Relaxed structures from a DFT study of these cases:
- an O vacancy with added H near the interface of amorphous SiO2 on amorphous InGaZnO4 (model 2)
- an O vacancy near the interface of amorphous SiO2 on amorphous InGaZnO4 (model 2)

They can include metastable forms and reference structures, such as a clean host or a free molecule. Learned potentials proposed many of the starting structures, and made any amorphous part.

A periodic cell (Ga20HIn20O149Si35Zn20, charge +3), relaxed in HSE06:
245
Lattice="11 0 0 0 11 0 0 0 26.7144" pbc="T T T"
O 3.364 9.037 0.064
O 6.977 1.538 0.208
In 10.986 8.975 0.187
Zn 9.018 1.196 0.278
In 8.476 5.977 0.447
O 7.306 4.084 0.523
O 6.589 6.864 0.746
Zn 10.608 3.615 0.755
O 6.747 9.496 0.761
O 9.666 10.488 0.918
Zn 5.873 0.248 1.002
Ga 2.478 10.577 1.058
Zn 2.599 7.522 1.215
O 9.597 7.748 1.296
O 3.909 6.249 1.726
O 4.193 10.979 1.742
O 9.45 2.4 1.832
Zn 2.272 2.593 1.796
O 1.401 9.191 1.771
O 1.573 0.865 2.124
O 0.937 4.096 2.103
O 9.107 5.304 2.28
In 8.357 9.276 2.293
Zn 10.522 0.745 2.492
Zn 10.623 6.639 2.583
In 7.867 3.433 2.691
In 5.644 6.632 2.679
O 1.454 6.886 2.931
O 3.507 3.374 2.956
In 2.786 5.268 3.242
O 6.555 2 3.37
O 7.418 7.632 3.425
Ga 4.546 10.262 3.446
O 8.932 10.827 3.511
O 6.721 5.063 3.689
Ga 1.654 8.612 3.663
O 3.536 8.748 3.681
O 6.372 10.202 3.661
In 0.042 3.622 3.922
Zn 4.763 2.417 4.033
Ga 8.42 5.965 4.005
O 0.14 1.641 4.241
Zn 1.895 0.839 4.335
O 4.402 6.252 4.443
O 3.855 0.615 4.483
Ga 7.313 0.685 4.466
O 9.112 4.063 4.483
O 9.993 6.773 4.524
O 0.916 10.018 4.613
O 1.525 4.674 5.094
Zn 6.881 8.686 5.119
Zn 10.051 0.082 5.176
Ga 5.682 5.136 5.4
Ga 3.706 7.722 5.486
O 1.789 7.784 5.54
O 8.616 1.351 5.642
O 4.521 3.653 5.596
O 5.041 9.01 5.927
O 6.676 6.711 6.099
O 8.329 9.559 6.071
O 6.179 0.94 6.211
O 2.317 1.821 6.245
Ga 2.737 3.631 6.16
In 0.217 6.38 6.199
O 7.002 4.214 6.449
In 4.313 0.063 6.511
In 9.008 3.237 6.473
Ga 1.091 9.494 6.473
O 0 10.981 6.924
O 4 6.666 7.032
O 9.531 5.309 7.127
O 2.715 9.865 7.236
Zn 7.872 0.38 7.301
Zn 6.153 2.659 7.316
Ga 0.882 1.5 7.425
O 10.881 3.033 7.406
Ga 7.72 5.778 7.354
O 10.868 8.328 7.439
Zn 5.583 7.751 7.487
Ga 9.037 8.82 7.569
O 2.791 4.131 7.907
O 8.043 2.257 8.146
O 1.066 6.108 8.191
Ga 2.975 5.969 8.371
O 8.18 7.397 8.351
O 4.415 0.626 8.56
Zn 0.016 4.502 8.687
O 8.388 10.114 8.763
Zn 3.329 2.537 8.906
O 5.391 3.058 9.033
O 5.435 8.773 9.027
O 1.658 1.467 9.088
O 7.181 5.245 9.096
Ga 0.667 7.829 9.247
In 3.549 9.714 9.157
O 2.583 7.75 9.527
Ga 8.617 2.7 9.821
O 4.17 5.761 9.805
Ga 8.707 6.178 9.828
Ga 5.642 4.645 9.942
O 0.536 9.584 10.038
Zn 9.855 10.558 9.994
O 9.501 4.388 10.134
O 9.965 1.499 10.187
O 10.31 7.095 10.225
In 7.033 8.941 10.293
In 5.248 1.317 10.424
Ga 0.695 1.992 10.54
O 1.056 3.805 10.849
O 3.701 2.645 10.884
O 3.504 10.603 11.027
O 7.357 2.159 11.078
Ga 3.698 7.088 11.114
O 7.876 7.125 11.194
O 6.118 10.625 11.29
O 8.745 9.724 11.492
Ga 2.741 3.914 11.692
In 1.589 10.133 11.746
O 5.878 4.76 11.779
O 5.306 7.861 11.836
Zn 10.597 4.674 11.908
O 0.944 1.111 12.116
O 2.979 5.705 12.222
In 9.645 7.945 12.25
O 2.722 8.289 12.253
In 7.701 0.418 12.353
Zn 6.868 3.367 12.649
In 4.425 9.649 12.69
O 10.776 6.312 12.828
In 6.675 6.426 12.779
Zn 1.438 7.115 13.157
O 0.33 9.047 13.322
O 6.258 1.746 13.437
O 10.322 3.365 13.535
O 2.594 3.49 13.482
O 8.052 4.67 13.536
O 2.446 10.504 13.789
O 8.9 0.565 13.914
In 0.999 2.109 13.908
O 8.155 7.563 13.856
In 3.472 5.197 14.227
O 5.514 10.423 14.207
Si 9.163 3.985 14.505
O 5.268 6.344 14.452
Si 1.153 9.879 14.485
Si 5.638 0.943 14.703
O 0.172 0.088 14.985
O 4.237 1.651 15.124
O 2.188 6.595 15.089
Si 9.546 10.887 15.176
O 8.343 2.934 15.43
Si 8.204 8.05 15.392
O 9.122 9.362 15.438
O 9.906 4.906 15.639
O 1.716 2.453 15.759
Si 5.317 7.329 15.768
O 4.034 8.315 15.788
O 1.452 8.994 15.804
O 6.656 8.186 15.878
O 6.603 1.057 16.015
Si 3.266 2.515 16.036
O 3.897 4.118 16.104
Si 2.512 7.83 16.084
O 9.194 0.682 16.535
Si 7.988 1.748 16.458
O 8.854 7.083 16.512
Si 9.482 5.692 16.96
O 5.092 6.321 17.026
Si 4.712 4.804 17.381
O 3.441 2.128 17.596
O 6.037 3.976 17.644
O 2.406 7.516 17.69
O 10.784 5.993 17.938
O 7.934 2.313 17.976
O 8.479 4.916 17.969
O 1.065 0.913 18.247
Si 7.438 3.764 18.409
Si 2.328 1.869 18.695
O 3.794 4.812 18.704
O 10.633 9.676 18.841
Si 2.525 7.954 19.21
Si 0.164 0.153 19.317
O 1.58 3.168 19.292
Si 10.829 6.311 19.489
O 2.979 9.453 19.501
O 3.223 1.121 19.834
O 0.924 7.683 19.838
O 7.233 3.793 20.007
O 9.637 7.314 20.001
O 9.875 0.809 20.06
O 3.396 6.978 20.109
Si 10.499 8.689 20.102
Si 3.816 5.424 20.196
O 0.236 5.112 20.438
Si 2.776 10.734 20.49
O 1.163 10.845 20.607
Si 1.347 3.928 20.682
O 5.272 5.386 20.838
O 2.736 4.637 21.106
Si 6.545 4.505 21.262
O 10.165 9.53 21.432
Si 9.575 0.109 21.493
O 8.005 10.704 21.709
O 0.828 2.904 21.789
O 7.651 5.582 21.81
O 3.515 10.553 21.883
O 6.048 3.389 22.314
O 10.057 1.112 22.652
O 5.819 9.623 22.674
Si 7.383 9.755 22.829
Si 0.071 2.326 23.09
O 8.098 8.138 23.076
Si 4.576 10.624 23.076
Si 7.84 6.396 23.164
O 5.22 1.083 23.336
Si 5.47 2.673 23.634
O 10.294 3.583 23.77
O 9.238 6.018 23.846
O 6.534 6.128 24.047
O 1.155 1.667 24.086
O 4.043 3.25 24.173
O 0.824 5.704 24.313
O 7.999 10.163 24.284
H 5.987 6.829 24.433
O 3.874 9.99 24.37
Si 10.359 5.028 24.508
O 2.985 7.428 24.646
Si 8.804 8.782 24.635
O 6.584 2.938 24.787
O 10.326 8.832 24.912
Si 1.962 6.32 25.318
Si 3.823 8.666 25.304
O 5.41 8.189 25.425
Si 1.157 1.47 25.705
Si 3.536 3.561 25.688
O 7.968 7.914 25.709
O 2.889 5.035 25.764
O 9.948 4.933 26.082
O 1.513 10.976 26.185
O 10.752 2.025 26.26
O 2.383 2.505 26.255
Si 6.431 3.009 26.414
O 1.234 7.063 26.55
Si 6.561 8.196 26.559
O 4.821 3.265 26.655

A periodic cell (Ga20HIn20O149Si35Zn20, charge +1), relaxed in HSE06:
245
Lattice="11 0 0 0 11 0 0 0 26.7144" pbc="T T T"
In 10.953 9.028 0.041
In 8.381 5.821 0.127
O 3.356 9.012 0.087
O 7.072 1.397 0.225
Zn 9.075 1.151 0.265
O 7.271 3.954 0.575
Zn 10.654 3.589 0.688
O 6.716 6.967 0.771
O 9.758 10.516 1.005
O 6.713 9.52 1.079
Ga 2.502 10.513 1.087
Zn 2.592 7.495 1.204
O 9.715 7.761 1.229
Zn 6.023 0.33 1.426
O 3.958 6.257 1.723
O 9.515 2.397 1.83
Zn 2.297 2.547 1.784
O 1.381 9.142 1.758
O 4.194 10.969 1.809
O 0.98 4.07 2.07
O 9.062 5.319 2.106
O 1.602 0.826 2.155
In 8.499 9.187 2.266
Zn 10.687 6.531 2.356
Zn 10.547 0.717 2.48
In 7.888 3.413 2.633
In 5.72 6.644 2.613
O 3.543 3.349 2.93
O 1.473 6.825 2.923
O 6.548 1.897 3.245
In 2.844 5.252 3.214
O 7.468 7.622 3.475
Ga 4.482 10.23 3.498
O 8.889 10.774 3.542
Ga 1.588 8.572 3.628
O 6.743 5.046 3.654
O 3.471 8.732 3.733
O 6.29 10.194 3.782
In 0.06 3.606 3.865
Ga 8.482 5.964 3.853
Zn 4.771 2.378 4.023
O 0.136 1.628 4.249
Zn 1.879 0.806 4.313
O 9.125 4.049 4.407
O 4.431 6.26 4.429
O 10.066 6.706 4.42
O 3.822 0.615 4.522
Ga 7.311 0.638 4.452
O 0.879 9.99 4.608
O 1.541 4.643 5.08
Zn 6.86 8.672 5.13
Zn 10.042 0.087 5.162
Ga 5.713 5.139 5.347
Ga 3.681 7.708 5.471
O 1.754 7.773 5.548
O 8.586 1.353 5.624
O 4.544 3.648 5.573
O 4.999 9.005 5.967
In 0.223 6.356 6.137
O 6.622 6.714 6.143
O 8.277 9.573 6.123
O 6.147 0.967 6.232
Ga 2.756 3.626 6.152
O 2.323 1.822 6.282
In 8.996 3.238 6.42
O 7.02 4.213 6.422
In 4.293 0.059 6.535
Ga 1.071 9.483 6.468
O 10.982 10.984 6.916
O 3.936 6.682 7.043
O 9.526 5.307 7.092
Zn 7.842 0.38 7.298
Zn 6.143 2.68 7.301
Ga 7.714 5.786 7.339
O 2.673 9.883 7.272
Ga 0.867 1.5 7.426
O 10.849 3.023 7.391
Zn 5.53 7.742 7.505
O 10.848 8.335 7.455
Ga 9.024 8.832 7.598
O 2.805 4.13 7.902
O 8.037 2.258 8.139
O 1.034 6.1 8.18
Ga 2.939 5.965 8.384
O 8.192 7.384 8.352
O 4.398 0.616 8.595
Zn 10.925 4.528 8.626
O 8.358 10.115 8.801
Zn 3.308 2.531 8.906
O 5.385 3.067 9.026
O 1.63 1.478 9.101
O 7.166 5.249 9.082
O 5.407 8.751 9.063
Ga 0.635 7.826 9.246
In 3.524 9.705 9.184
O 2.543 7.743 9.555
Ga 8.597 2.694 9.821
O 4.146 5.767 9.825
Ga 8.68 6.186 9.834
Ga 5.628 4.655 9.936
Zn 9.815 10.57 10.04
O 9.482 4.388 10.133
O 0.486 9.575 10.07
O 9.951 1.507 10.201
O 10.291 7.085 10.239
In 7.004 8.963 10.324
In 5.258 1.341 10.424
Ga 0.679 1.996 10.563
O 3.697 2.649 10.881
O 1.048 3.795 10.913
O 7.344 2.156 11.098
O 3.472 10.573 11.063
Ga 3.678 7.08 11.155
O 7.854 7.14 11.196
O 6.087 10.645 11.316
O 8.707 9.738 11.539
Ga 2.742 3.905 11.719
O 5.906 4.764 11.763
In 1.557 10.117 11.766
Zn 10.584 4.679 11.927
O 5.282 7.872 11.886
O 0.924 1.105 12.139
O 2.993 5.683 12.27
In 9.639 7.954 12.258
O 2.693 8.27 12.29
In 7.637 0.414 12.434
Zn 6.904 3.392 12.666
O 10.768 6.322 12.838
In 6.673 6.43 12.79
In 4.383 9.652 12.759
Zn 1.44 7.08 13.213
O 0.305 9.058 13.336
O 6.228 1.818 13.496
O 2.619 3.443 13.499
O 8.078 4.707 13.543
O 10.338 3.419 13.604
O 2.435 10.493 13.813
O 8.939 0.665 13.901
In 0.984 2.115 13.929
O 8.158 7.58 13.856
O 5.572 10.475 14.2
In 3.472 5.132 14.292
O 5.291 6.255 14.452
Si 1.135 9.868 14.509
Si 9.175 4.057 14.565
Si 5.637 0.985 14.76
O 0.162 0.081 15.017
O 2.187 6.549 15.114
O 4.202 1.59 15.217
Si 9.524 10.96 15.187
Si 8.19 8.087 15.39
O 9.02 9.455 15.406
O 8.323 3.015 15.473
O 9.893 4.99 15.698
Si 5.315 7.273 15.745
O 4.046 8.274 15.657
O 1.691 2.458 15.778
O 1.454 8.951 15.794
O 6.632 8.16 15.853
O 6.608 1.132 16.065
Si 3.227 2.459 16.135
Si 2.541 7.808 16.088
O 3.909 4.042 16.181
O 9.187 0.767 16.54
Si 7.987 1.842 16.523
O 8.877 7.18 16.521
Si 9.486 5.789 17.037
O 5.087 6.277 17.002
Si 4.695 4.784 17.453
O 3.314 2.023 17.68
O 2.575 7.555 17.672
O 6.004 3.975 17.833
O 7.952 2.405 18.042
O 8.395 5.02 17.951
O 10.728 6.106 18.027
O 0.94 0.794 18.346
Si 7.457 3.852 18.529
O 3.738 4.817 18.73
Si 2.158 1.813 18.767
O 10.272 9.67 18.918
Si 2.587 7.892 19.246
O 1.476 3.177 19.278
Si 10.991 0.037 19.408
H 7.858 8.977 19.444
Si 10.889 6.474 19.601
O 2.952 9.435 19.562
O 1.158 7.444 19.821
O 9.82 0.987 20.046
O 3.004 1.093 19.953
Si 9.232 8.912 19.952
O 7.37 3.946 20.143
O 3.69 7.041 20.053
O 9.629 7.351 20.135
Si 3.82 5.447 20.224
O 0.085 5.096 20.439
Si 2.573 10.664 20.535
Si 1.25 3.99 20.658
O 0.967 10.662 20.687
O 5.226 5.216 20.93
O 2.622 4.763 21.058
Si 6.561 4.492 21.432
O 9.334 9.792 21.352
Si 9.279 0.425 21.464
O 7.681 0.697 21.763
O 0.912 2.899 21.793
O 3.339 10.609 21.955
O 6.047 3.204 22.31
O 7.42 5.51 22.313
O 5.83 9.713 22.436
O 10.091 1.136 22.649
Si 6.936 10.825 22.872
Si 4.479 10.413 23.009
Si 0.194 2.242 23.077
O 5.55 0.83 23.383
O 8.217 7.868 23.351
O 9.742 5.85 23.53
Si 8.169 6.242 23.563
Si 5.581 2.551 23.672
O 10.49 3.421 23.898
O 7.921 10.362 24.03
O 1.256 1.496 24.059
O 4.103 2.92 24.204
O 1.166 5.464 24.313
O 3.851 9.865 24.343
Si 10.639 4.924 24.471
Si 8.71 8.947 24.46
O 3.224 7.283 24.734
O 6.676 2.802 24.816
O 10.251 9.145 24.804
O 7.543 5.82 24.96
Si 2.192 6.161 25.357
Si 3.934 8.597 25.381
O 5.523 8.382 25.544
Si 1.175 1.351 25.678
Si 3.613 3.355 25.715
O 3.143 4.879 25.814
O 8.064 8.489 25.876
O 10.163 4.911 26.039
O 1.51 10.871 26.213
O 10.792 1.931 26.251
O 2.397 2.383 26.264
Si 6.489 2.839 26.447
O 1.361 6.908 26.514
O 4.874 2.989 26.677
Si 6.668 8.361 26.659

A periodic cell (Ga20HIn20O149Si35Zn20, net moment 1 μB), relaxed in HSE06:
245
Lattice="11 0 0 0 11 0 0 0 26.7144" pbc="T T T"
O 4.769 3.074 0.039
O 6.97 1.396 0.139
In 8.329 5.744 0.086
O 3.393 9.048 0.128
In 10.953 8.956 0.075
Zn 9.018 1.136 0.211
O 7.228 3.912 0.531
Zn 10.62 3.56 0.687
O 6.695 6.916 0.734
Zn 5.849 0.172 1.01
O 6.692 9.452 1.018
O 9.731 10.513 0.958
Ga 2.472 10.544 1.095
Zn 2.615 7.556 1.236
O 9.701 7.785 1.32
O 4.17 0.019 1.8
O 9.452 2.369 1.786
Zn 2.253 2.601 1.774
O 3.962 6.312 1.766
O 1.381 9.182 1.8
O 0.911 4.11 2.081
O 9.019 5.308 2.088
O 1.578 0.864 2.172
In 8.476 9.223 2.252
Zn 10.517 0.739 2.448
Zn 10.693 6.511 2.352
In 7.867 3.429 2.611
In 5.734 6.69 2.615
O 1.474 6.851 2.945
O 3.45 3.366 3.005
In 2.848 5.299 3.243
O 6.554 2.017 3.376
O 7.462 7.648 3.475
Ga 4.512 10.282 3.481
O 8.896 10.807 3.525
Ga 1.594 8.604 3.641
O 6.731 5.082 3.661
O 3.482 8.787 3.749
Ga 8.474 5.976 3.835
O 6.306 10.208 3.804
In 0.061 3.634 3.897
Zn 4.761 2.421 4.031
Zn 1.875 0.831 4.28
O 0.125 1.653 4.26
Ga 7.322 0.674 4.424
O 9.116 4.054 4.406
O 10.064 6.686 4.419
O 3.82 0.644 4.516
O 4.429 6.292 4.451
O 0.875 10.015 4.625
O 1.528 4.673 5.122
Zn 6.857 8.699 5.133
Zn 10.049 0.101 5.155
Ga 5.715 5.162 5.35
Ga 3.684 7.742 5.481
O 8.584 1.342 5.641
O 4.54 3.681 5.599
O 1.756 7.796 5.555
O 5.004 9.023 5.995
In 0.228 6.362 6.133
O 8.293 9.568 6.121
Ga 2.754 3.644 6.168
O 6.625 6.729 6.158
O 6.138 0.974 6.267
O 2.332 1.836 6.301
In 8.987 3.238 6.41
O 7.021 4.227 6.427
In 4.28 0.08 6.53
Ga 1.067 9.498 6.475
O 10.975 10.99 6.931
O 9.529 5.314 7.106
O 3.927 6.702 7.053
Zn 7.829 0.378 7.29
Zn 6.138 2.691 7.293
Ga 7.718 5.792 7.343
O 2.671 9.894 7.277
Ga 0.865 1.506 7.425
O 10.842 3.024 7.389
Zn 5.532 7.746 7.51
O 10.849 8.336 7.457
Ga 9.027 8.834 7.597
O 2.8 4.134 7.925
O 8.039 2.265 8.142
O 1.034 6.103 8.183
Ga 2.941 5.971 8.39
O 8.195 7.392 8.368
O 4.39 0.615 8.606
Zn 10.92 4.53 8.615
O 8.354 10.117 8.8
Zn 3.309 2.518 8.905
O 5.391 3.066 9.027
O 1.623 1.477 9.104
O 7.175 5.248 9.087
O 5.406 8.735 9.08
Ga 0.638 7.82 9.239
In 3.531 9.698 9.179
O 2.546 7.736 9.557
Ga 8.6 2.688 9.819
O 4.161 5.767 9.823
Ga 8.691 6.178 9.837
Ga 5.637 4.651 9.935
Zn 9.818 10.564 10.031
O 9.486 4.38 10.142
O 0.489 9.571 10.057
O 9.948 1.499 10.214
O 10.299 7.082 10.244
In 7.021 8.954 10.312
In 5.274 1.335 10.415
Ga 0.678 1.984 10.569
O 3.704 2.631 10.88
O 1.046 3.78 10.922
O 7.349 2.14 11.099
O 3.473 10.553 11.064
Ga 3.691 7.067 11.154
O 7.862 7.128 11.199
O 6.091 10.632 11.307
O 8.713 9.723 11.531
Ga 2.742 3.882 11.713
O 5.917 4.747 11.764
In 1.558 10.1 11.755
Zn 10.576 4.647 11.941
O 5.288 7.853 11.896
O 0.929 1.088 12.142
O 3.005 5.659 12.263
In 9.65 7.939 12.259
O 2.694 8.248 12.283
In 7.639 0.392 12.43
Zn 6.91 3.371 12.666
O 10.77 6.296 12.836
In 6.688 6.412 12.787
In 4.385 9.633 12.752
Zn 1.459 7.024 13.181
O 0.301 9.052 13.307
O 6.24 1.796 13.5
O 2.629 3.412 13.489
O 8.093 4.669 13.547
O 10.349 3.377 13.614
O 2.439 10.473 13.806
O 8.933 0.594 13.91
In 1.007 2.081 13.943
O 8.178 7.548 13.858
O 5.582 10.449 14.186
In 3.503 5.085 14.282
O 5.312 6.218 14.44
Si 1.138 9.838 14.49
Si 9.181 4.011 14.574
Si 5.648 0.954 14.759
O 0.172 0.047 15.018
O 2.196 6.497 15.064
O 4.214 1.558 15.214
Si 9.535 10.907 15.197
Si 8.2 8.042 15.398
O 9.061 9.393 15.43
O 8.328 2.962 15.472
O 4.048 8.23 15.62
O 9.89 4.94 15.71
Si 5.329 7.246 15.728
O 1.722 2.426 15.789
O 6.634 8.152 15.826
O 1.453 8.894 15.753
Si 2.542 7.753 16.041
O 6.617 1.082 16.064
Si 3.255 2.424 16.155
O 3.938 4.01 16.169
O 9.195 0.719 16.543
Si 7.994 1.793 16.53
O 8.837 7.106 16.532
O 5.123 6.248 16.982
Si 9.481 5.731 17.056
Si 4.722 4.759 17.442
O 2.567 7.46 17.61
O 3.374 1.992 17.695
O 6.024 3.943 17.821
O 7.951 2.346 18.045
O 8.42 4.948 17.992
O 10.742 6.065 18.01
O 1.03 0.757 18.353
Si 7.459 3.787 18.556
O 3.748 4.814 18.7
Si 2.245 1.758 18.814
O 10.348 9.629 18.887
Si 2.599 7.877 19.167
O 1.573 3.132 19.312
H 7.931 8.983 19.444
O 2.954 9.431 19.382
Si 0.08 10.981 19.409
Si 10.924 6.442 19.583
O 1.188 7.419 19.777
Si 9.306 8.893 19.944
O 9.927 0.946 20.041
O 3.09 1.026 19.99
O 3.722 7.068 19.98
O 9.666 7.315 20.111
O 7.342 3.84 20.163
Si 3.863 5.482 20.179
O 0.149 5.065 20.415
Si 2.666 10.56 20.514
Si 1.335 3.987 20.663
O 1.056 10.585 20.673
O 5.304 5.305 20.814
O 2.69 4.799 21.043
O 9.473 9.75 21.334
Si 6.52 4.457 21.422
Si 9.393 0.383 21.471
O 7.84 0.697 21.796
O 1.025 2.928 21.828
O 3.444 10.282 21.873
O 5.833 3.278 22.299
O 7.435 5.443 22.28
O 10.269 1.085 22.625
O 5.915 10.135 22.8
Si 0.297 2.232 23.082
Si 4.404 10.646 23.101
Si 7.18 0.102 23.167
O 8.249 7.795 23.317
O 4.55 1.237 23.389
O 9.735 5.767 23.505
Si 8.167 6.177 23.527
Si 5.211 2.693 23.653
O 10.56 3.391 23.909
O 8.308 10.316 24.023
O 1.349 1.522 24.095
O 3.942 3.51 24.287
O 1.144 5.509 24.393
Si 8.829 8.825 24.432
O 3.773 9.909 24.378
Si 10.641 4.896 24.48
O 6.392 2.826 24.775
O 3.153 7.318 24.808
O 10.371 8.836 24.828
O 7.518 5.765 24.919
Si 3.905 8.65 25.375
Si 2.092 6.263 25.463
O 5.496 8.367 25.51
Si 1.186 1.395 25.702
Si 3.506 3.57 25.837
O 8.08 8.412 25.832
O 10.138 4.888 26.042
O 10.764 1.921 26.237
O 2.944 5.034 26.163
O 1.533 10.922 26.237
O 2.333 2.49 26.327
Si 6.36 2.855 26.395
O 1.258 7.064 26.589
Si 6.671 8.29 26.585

A periodic cell (Ga20HIn20O149Si35Zn20, charge -1), relaxed in HSE06:
245
Lattice="11 0 0 0 11 0 0 0 26.7144" pbc="T T T"
In 10.931 9.037 0.01
O 4.851 3.053 0.128
In 8.37 5.822 0.108
O 3.34 9.034 0.08
Zn 9.066 1.211 0.227
O 7.066 1.475 0.283
O 7.276 4.003 0.624
Zn 10.688 3.628 0.677
O 6.711 6.972 0.747
Zn 5.863 0.244 1
O 6.634 9.485 1.05
O 9.734 10.566 0.978
Ga 2.476 10.522 1.063
Zn 2.594 7.529 1.179
O 9.694 7.825 1.25
Zn 2.352 2.578 1.714
O 3.951 6.301 1.749
O 4.176 0.01 1.769
O 1.367 9.171 1.774
O 9.556 2.45 1.862
O 1.014 4.115 2.06
O 9.087 5.372 2.118
O 1.61 0.859 2.161
In 8.456 9.259 2.216
Zn 10.694 6.597 2.333
Zn 10.557 0.746 2.441
In 7.902 3.461 2.628
In 5.731 6.69 2.595
O 3.457 3.337 3.046
O 1.469 6.856 2.95
In 2.831 5.275 3.2
O 6.593 2.052 3.415
O 7.461 7.678 3.463
Ga 4.528 10.289 3.452
O 8.909 10.811 3.533
Ga 1.613 8.613 3.615
O 6.76 5.112 3.665
O 3.5 8.793 3.735
In 0.06 3.61 3.812
Ga 8.493 6.027 3.84
O 6.314 10.232 3.814
Zn 4.795 2.427 4.05
Zn 1.909 0.833 4.239
O 0.164 1.652 4.276
Ga 7.352 0.683 4.419
O 9.158 4.09 4.422
O 4.433 6.286 4.435
O 3.841 0.643 4.507
O 10.053 6.774 4.451
O 0.902 10.017 4.614
Zn 10.077 0.114 5.144
O 1.52 4.663 5.11
Zn 6.864 8.715 5.12
Ga 5.73 5.174 5.341
Ga 3.698 7.736 5.464
O 8.605 1.347 5.648
O 4.563 3.691 5.622
O 1.775 7.799 5.557
O 5.009 9.023 5.993
In 0.248 6.35 6.109
O 8.281 9.582 6.137
Ga 2.762 3.652 6.153
O 6.636 6.737 6.158
O 6.143 0.984 6.282
O 2.377 1.837 6.328
In 9.014 3.246 6.404
O 7.045 4.236 6.419
In 4.285 0.087 6.525
Ga 1.087 9.493 6.462
O 10.995 10.989 6.921
O 3.94 6.705 7.05
O 9.547 5.316 7.12
Zn 7.835 0.384 7.288
Zn 6.146 2.709 7.279
Ga 7.733 5.797 7.336
O 2.68 9.902 7.285
Ga 0.887 1.502 7.419
O 10.854 3.014 7.41
Zn 5.54 7.757 7.503
O 10.861 8.347 7.461
Ga 9.041 8.839 7.593
O 2.803 4.139 7.918
O 8.048 2.272 8.142
O 1.044 6.11 8.179
Ga 2.949 5.974 8.382
O 8.207 7.398 8.367
O 4.402 0.609 8.616
Zn 10.929 4.537 8.609
O 8.366 10.119 8.807
Zn 3.317 2.517 8.888
O 5.398 3.072 9.02
O 1.635 1.466 9.107
O 7.178 5.258 9.082
O 5.413 8.727 9.089
Ga 0.641 7.823 9.232
In 3.539 9.701 9.185
O 2.551 7.74 9.562
Ga 8.607 2.689 9.818
O 4.16 5.767 9.825
Ga 8.694 6.184 9.834
Ga 5.641 4.656 9.928
Zn 9.825 10.568 10.04
O 9.486 4.383 10.146
O 0.49 9.57 10.065
O 9.952 1.501 10.227
O 10.303 7.085 10.243
In 7.038 8.967 10.301
In 5.288 1.341 10.409
Ga 0.688 1.976 10.568
O 3.71 2.628 10.87
O 1.049 3.772 10.927
O 7.353 2.141 11.102
O 3.474 10.539 11.08
Ga 3.685 7.063 11.16
O 7.858 7.133 11.196
O 6.097 10.634 11.311
O 8.717 9.727 11.54
Ga 2.748 3.875 11.709
O 5.921 4.746 11.758
In 1.558 10.086 11.766
Zn 10.569 4.638 11.936
O 5.275 7.847 11.919
O 0.936 1.079 12.143
O 3.008 5.646 12.27
In 9.646 7.937 12.259
O 2.683 8.235 12.291
In 7.638 0.393 12.443
Zn 6.911 3.372 12.667
O 10.76 6.288 12.832
In 6.679 6.412 12.788
In 4.381 9.627 12.772
Zn 1.458 6.995 13.175
O 0.289 9.044 13.312
O 6.234 1.803 13.512
O 2.635 3.389 13.482
O 8.095 4.673 13.538
O 10.349 3.381 13.618
O 2.431 10.451 13.824
O 8.955 0.628 13.9
In 1.001 2.074 13.94
O 8.161 7.556 13.853
O 5.585 10.457 14.199
In 3.502 5.049 14.297
O 5.309 6.182 14.453
Si 1.127 9.815 14.504
Si 9.18 4.021 14.575
Si 5.646 0.964 14.776
O 0.164 0.026 15.035
O 2.178 6.461 15.045
O 4.207 1.552 15.234
Si 9.524 10.928 15.199
Si 8.177 8.055 15.392
O 8.998 9.429 15.412
O 8.322 2.979 15.475
O 4.027 8.187 15.63
O 9.885 4.961 15.702
Si 5.312 7.208 15.745
O 1.708 2.418 15.784
O 6.611 8.125 15.831
O 1.438 8.855 15.756
Si 2.518 7.702 16.042
O 6.619 1.106 16.078
Si 3.234 2.401 16.182
O 3.912 3.987 16.205
O 9.192 0.745 16.542
O 8.853 7.138 16.514
Si 7.994 1.823 16.551
Si 9.465 5.752 17.047
O 5.108 6.216 17.002
Si 4.708 4.729 17.48
O 2.531 7.354 17.596
O 3.329 1.941 17.711
O 6.017 3.913 17.832
O 8.375 4.984 17.952
O 10.715 6.068 18.014
O 7.973 2.383 18.064
O 0.968 0.734 18.369
Si 7.453 3.82 18.583
Si 2.203 1.706 18.84
O 3.757 4.766 18.751
O 10.256 9.616 18.893
Si 2.579 7.808 19.149
O 1.564 3.096 19.333
O 2.896 9.376 19.281
Si 0.019 10.949 19.428
H 7.865 8.925 19.49
Si 10.89 6.422 19.596
O 1.174 7.371 19.784
O 3.044 0.939 19.991
O 3.715 7.026 19.972
Si 9.245 8.875 19.981
O 9.896 0.93 20.073
O 9.644 7.302 20.136
O 7.361 3.944 20.176
Si 3.849 5.442 20.235
O 0.096 5.028 20.398
Si 2.62 10.455 20.473
Si 1.292 3.962 20.673
O 1.013 10.495 20.651
O 5.254 5.239 20.924
O 2.625 4.801 21.058
O 9.414 9.744 21.357
Si 9.313 0.381 21.5
Si 6.538 4.451 21.509
O 7.78 0.736 21.773
O 0.954 2.914 21.832
O 3.399 10.048 21.789
O 6.01 3.206 22.349
O 7.414 5.53 22.321
O 10.22 1.064 22.648
O 5.864 10.155 22.774
Si 4.322 10.59 23
O 4.311 1.188 23.14
Si 0.226 2.233 23.093
Si 6.971 0.33 23.164
O 8.219 7.917 23.337
O 9.722 5.856 23.531
Si 5.546 2.291 23.641
Si 8.153 6.295 23.552
O 10.469 3.411 23.886
O 1.295 1.553 24.104
O 8.107 10.508 24.07
O 4.227 3.225 24.32
O 3.707 9.859 24.313
O 1.138 5.456 24.357
Si 8.711 9.033 24.421
Si 10.609 4.914 24.459
O 3.163 7.264 24.784
O 10.271 9.075 24.797
O 6.601 2.909 24.876
O 7.533 5.914 24.968
Si 3.871 8.63 25.326
Si 2.132 6.168 25.421
O 5.461 8.379 25.52
Si 1.212 1.401 25.706
Si 3.659 3.449 25.77
O 8.036 8.563 25.846
O 3.023 4.916 26.02
O 10.134 4.908 26.034
O 1.479 10.901 26.233
O 10.82 1.974 26.285
O 2.442 2.397 26.323
Si 6.451 2.922 26.454
O 1.283 6.958 26.555
Si 6.639 8.341 26.587
